Relaxed structures: Fm-3m LiCl(100) on P42/mnm GeO2(100)

6 cells of LiCl(100) on 6 of GeO2(100), with [011] along [01-2]; the film is strained by +3.1% and −5.0% in the plane and +1.1% along its normal. The learned potential PET-MAD placed the film on the substrate, for up to three pairs of terminations. DFT then relaxed up to 6 Å on each side of the interface, with the rest of the substrate held and the rest of the film rigid, and the same atoms of each slab alone.

The interface (48 Cl, 48 Ge, 48 Li and 96 O atoms), relaxed in r2SCAN+rVV10:
240
Lattice="5.7505 4.3996 0 -5.7505 8.7991 0 0 0 51.84" pbc="T T F"
O -0.001 1.603 6.798
O -2.876 6.002 6.798
O -0.001 6.002 6.798
O 2.874 6.002 6.798
O -2.876 10.402 6.798
O -0.001 10.402 6.798
Ge 1.437 2.125 7.771
Ge -1.438 6.524 7.771
Ge 1.437 6.524 7.771
Ge 4.312 6.524 7.771
Ge -1.438 10.924 7.771
Ge 1.437 10.924 7.771
O 0 3.203 8.541
O 2.875 3.203 8.541
O -2.875 7.603 8.541
O 0 7.603 8.541
O 2.876 7.603 8.541
O 0 12.002 8.541
O -1.438 5.323 9.155
O 1.438 5.323 9.155
O 4.313 5.323 9.155
O -4.313 9.722 9.155
O -1.438 9.722 9.155
O 1.437 9.722 9.155
Ge 0 0.002 9.969
Ge -2.875 4.402 9.969
Ge 0 4.402 9.969
Ge 2.875 4.402 9.969
Ge -2.875 8.802 9.969
Ge 0 8.802 9.969
O -1.437 3.545 10.814
O 1.438 3.545 10.814
O 4.313 3.545 10.814
O -4.312 7.944 10.814
O -1.437 7.944 10.814
O 1.438 7.944 10.814
O 0 1.345 11.321
O -2.875 5.744 11.321
O 0 5.744 11.321
O 2.875 5.744 11.321
O -2.875 10.144 11.321
O 0 10.144 11.321
Ge -1.438 2.2 12.172
Ge 1.438 2.2 12.172
Ge -4.313 6.599 12.172
Ge -1.438 6.599 12.172
Ge 1.438 6.599 12.172
Ge -1.438 10.999 12.172
O 0 3.056 13.028
O 2.875 3.056 13.028
O -2.875 7.455 13.028
O 0 7.455 13.028
O 2.875 7.455 13.028
O 0 11.855 13.028
O -1.438 5.255 13.516
O 1.438 5.255 13.516
O 4.313 5.255 13.516
O -4.313 9.655 13.516
O -1.438 9.655 13.516
O 1.438 9.655 13.516
Ge 0 0 14.372
Ge -2.875 4.4 14.372
Ge 0 4.4 14.372
Ge 2.875 4.4 14.372
Ge -2.875 8.799 14.372
Ge 0 8.799 14.372
O -1.438 3.544 15.228
O 1.438 3.544 15.228
O 4.313 3.544 15.228
O -4.313 7.943 15.228
O -1.438 7.943 15.228
O 1.438 7.943 15.228
O 0 1.344 15.716
O -2.875 5.744 15.716
O 0 5.744 15.716
O 2.875 5.744 15.716
O -2.875 10.143 15.716
O 0 10.143 15.716
Ge -1.438 2.2 16.572
Ge 1.438 2.2 16.572
Ge -4.313 6.599 16.572
Ge -1.438 6.599 16.572
Ge 1.438 6.599 16.572
Ge -1.438 10.999 16.572
O 0 3.056 17.427
O 2.875 3.056 17.427
O -2.875 7.455 17.427
O 0 7.455 17.427
O 2.875 7.455 17.427
O 0 11.855 17.427
O -1.438 5.255 17.916
O 1.438 5.255 17.916
O 4.313 5.255 17.916
O -4.313 9.655 17.916
O -1.438 9.655 17.916
O 1.438 9.655 17.916
Ge 0 0 18.771
Ge -2.875 4.4 18.771
Ge 0 4.4 18.771
Ge 2.875 4.4 18.771
Ge -2.875 8.799 18.771
Ge 0 8.799 18.771
O -1.437 3.545 19.623
O 1.436 3.536 19.616
O 4.314 3.541 19.613
O -4.312 7.934 19.612
O -1.439 7.941 19.616
O 1.441 7.939 19.62
O -0.004 1.341 20.132
O -2.877 5.739 20.128
O -0.005 5.738 20.123
O 2.874 5.738 20.131
O -2.878 10.141 20.124
O 0.002 10.138 20.125
Ge 1.435 2.198 20.977
Ge -4.311 6.603 20.973
Ge -1.44 6.598 20.968
Ge 1.435 6.599 20.97
Ge 4.311 6.599 20.976
Ge -1.439 10.999 20.964
O -0.01 3.119 21.794
O 2.872 3.122 21.767
O -2.871 7.519 21.788
O -0.007 7.523 21.767
O 2.882 7.521 21.788
O 0.001 11.922 21.77
O -1.437 5.386 22.395
O 1.438 5.405 22.389
O 4.315 5.4 22.413
O -4.309 9.798 22.404
O -1.433 9.797 22.38
O 1.444 9.806 22.402
Ge 0.004 8.721 23.146
Ge 0.004 4.335 23.167
Ge 2.883 4.316 23.156
Ge -2.871 8.729 23.173
Ge 2.875 8.717 23.174
Ge 0.001 13.095 23.171
O 4.309 3.724 24.098
O 1.444 3.785 24.108
O 1.433 8.137 24.09
O -4.308 8.171 24.126
O -1.423 8.2 24.122
O -1.433 3.826 24.185
Li -1.395 3.775 26.575
Cl 3.85 5.651 26.74
Cl -0.876 6.378 26.808
Cl -2.833 9.347 26.9
Cl 0.049 11.493 26.934
Li 3.401 3.1 27.046
Cl 0.965 3.411 27.047
Cl 2.008 8.634 27.025
Li 0.516 0.879 27.148
Li 1.491 6.044 27.137
Li -3.294 6.784 27.115
Li -0.431 8.915 27.098
Cl 3.405 3.096 29.536
Li 0.984 3.446 29.507
Cl 1.494 6.022 29.541
Li -0.915 6.298 29.495
Cl -3.284 6.779 29.545
Li 1.999 8.607 29.509
Cl -0.429 8.941 29.541
Li -2.816 9.349 29.509
Li 0.042 11.486 29.488
Cl 0.511 0.86 29.55
Cl -1.389 3.81 29.581
Li 3.89 5.717 29.553
Li 0.533 0.884 32.109
Li 3.408 3.084 32.109
Cl 1.012 3.451 32.109
Li -1.384 3.817 32.109
Cl 3.887 5.65 32.109
Li 1.491 6.017 32.109
Cl -0.905 6.384 32.109
Li -3.301 6.75 32.109
Cl 1.97 8.583 32.109
Li -0.426 8.95 32.109
Cl -2.822 9.317 32.109
Cl 0.053 11.516 32.109
Cl 0.533 0.884 34.678
Cl 3.408 3.084 34.678
Li 1.012 3.451 34.678
Cl -1.384 3.817 34.678
Li 3.887 5.65 34.678
Cl 1.491 6.017 34.678
Li -0.905 6.384 34.678
Cl -3.301 6.75 34.678
Li 1.97 8.583 34.678
Cl -0.426 8.95 34.678
Li -2.822 9.317 34.678
Li 0.053 11.516 34.678
Li 0.533 0.884 37.247
Li 3.408 3.084 37.247
Cl 1.012 3.451 37.247
Li -1.384 3.817 37.247
Cl 3.887 5.65 37.247
Li 1.491 6.017 37.247
Cl -0.905 6.384 37.247
Li -3.301 6.75 37.247
Cl 1.97 8.583 37.247
Li -0.426 8.95 37.247
Cl -2.822 9.317 37.247
Cl 0.053 11.516 37.247
Cl 0.533 0.884 39.816
Cl 3.408 3.084 39.816
Li 1.012 3.451 39.816
Cl -1.384 3.817 39.816
Li 3.887 5.65 39.816
Cl 1.491 6.017 39.816
Li -0.905 6.384 39.816
Cl -3.301 6.75 39.816
Li 1.97 8.583 39.816
Cl -0.426 8.95 39.816
Li -2.822 9.317 39.816
Li 0.053 11.516 39.816
Li 0.537 0.894 42.423
Li 3.413 3.094 42.423
Cl 1.011 3.446 42.356
Li -1.379 3.827 42.423
Cl 3.886 5.646 42.356
Li 1.496 6.027 42.423
Cl -0.906 6.379 42.356
Li -3.296 6.76 42.423
Cl 1.969 8.579 42.356
Li -0.421 8.96 42.423
Cl -2.823 9.313 42.356
Cl 0.053 11.512 42.356
Li 1.012 3.454 44.797
Li 3.888 5.654 44.797
Li -0.904 6.387 44.797
Li 1.971 8.587 44.797
Li -2.821 9.32 44.797
Li 0.054 11.52 44.797
Cl 0.532 0.881 44.983
Cl 3.407 3.081 44.983
Cl -1.385 3.814 44.983
Cl 1.491 6.014 44.983
Cl -3.302 6.747 44.983
Cl -0.426 8.947 44.983

The strained slab of Fm-3m LiCl(100) alone (48 Cl and 48 Li atoms), relaxed in r2SCAN+rVV10:
96
Lattice="5.7505 4.3996 0 -5.7505 8.7991 0 0 0 32" pbc="T T F"
Cl 1.027 3.443 6.977
Cl 3.902 5.647 6.979
Cl -0.893 6.371 6.982
Cl 1.98 8.574 6.978
Cl -2.809 9.302 6.977
Cl 0.064 11.511 6.976
Li 0.551 0.89 7.175
Li 3.427 3.104 7.175
Li -1.371 3.817 7.183
Li 1.507 6.03 7.174
Li -3.285 6.768 7.174
Li -0.414 8.949 7.174
Li 1.031 3.446 9.517
Li 3.905 5.662 9.533
Li -0.894 6.367 9.529
Li 1.981 8.591 9.519
Li -2.805 9.326 9.526
Li 0.065 11.501 9.525
Cl 0.547 0.881 9.606
Cl 3.422 3.078 9.605
Cl -1.37 3.812 9.604
Cl 1.505 6.011 9.605
Cl -3.288 6.743 9.606
Cl -0.413 8.947 9.605
Li 0.546 0.881 12.149
Li 3.422 3.081 12.149
Cl 1.026 3.448 12.149
Li -1.37 3.815 12.149
Cl 3.901 5.648 12.149
Li 1.505 6.014 12.149
Cl -0.891 6.381 12.149
Li -3.287 6.748 12.149
Cl 1.984 8.581 12.149
Li -0.412 8.947 12.149
Cl -2.808 9.314 12.149
Cl 0.067 11.514 12.149
Cl 0.546 0.881 14.718
Cl 3.422 3.081 14.718
Li 1.026 3.448 14.718
Cl -1.37 3.815 14.718
Li 3.901 5.648 14.718
Cl 1.505 6.014 14.718
Li -0.891 6.381 14.718
Cl -3.287 6.748 14.718
Li 1.984 8.581 14.718
Cl -0.412 8.947 14.718
Li -2.808 9.314 14.718
Li 0.067 11.514 14.718
Li 0.546 0.881 17.287
Li 3.422 3.081 17.287
Cl 1.026 3.448 17.287
Li -1.37 3.815 17.287
Cl 3.901 5.648 17.287
Li 1.505 6.014 17.287
Cl -0.891 6.381 17.287
Li -3.287 6.748 17.287
Cl 1.984 8.581 17.287
Li -0.412 8.947 17.287
Cl -2.808 9.314 17.287
Cl 0.067 11.514 17.287
Cl 0.546 0.881 19.857
Cl 3.422 3.081 19.857
Li 1.026 3.448 19.857
Cl -1.37 3.815 19.857
Li 3.901 5.648 19.857
Cl 1.505 6.014 19.857
Li -0.891 6.381 19.857
Cl -3.287 6.748 19.857
Li 1.984 8.581 19.857
Cl -0.412 8.947 19.857
Li -2.808 9.314 19.857
Li 0.067 11.514 19.857
Cl 1.025 3.444 22.397
Cl 3.9 5.644 22.397
Cl -0.892 6.377 22.397
Cl 1.983 8.577 22.397
Cl -2.809 9.31 22.397
Cl 0.066 11.51 22.397
Li 0.551 0.892 22.463
Li 3.427 3.091 22.463
Li -1.365 3.825 22.463
Li 1.51 6.024 22.463
Li -3.282 6.758 22.463
Li -0.407 8.957 22.463
Li 1.026 3.452 24.837
Li 3.902 5.651 24.837
Li -0.89 6.385 24.837
Li 1.985 8.584 24.837
Li -2.807 9.318 24.837
Li 0.068 11.517 24.837
Cl 0.546 0.878 25.024
Cl 3.421 3.078 25.024
Cl -1.371 3.811 25.024
Cl 1.504 6.011 25.024
Cl -3.288 6.744 25.024
Cl -0.412 8.944 25.024
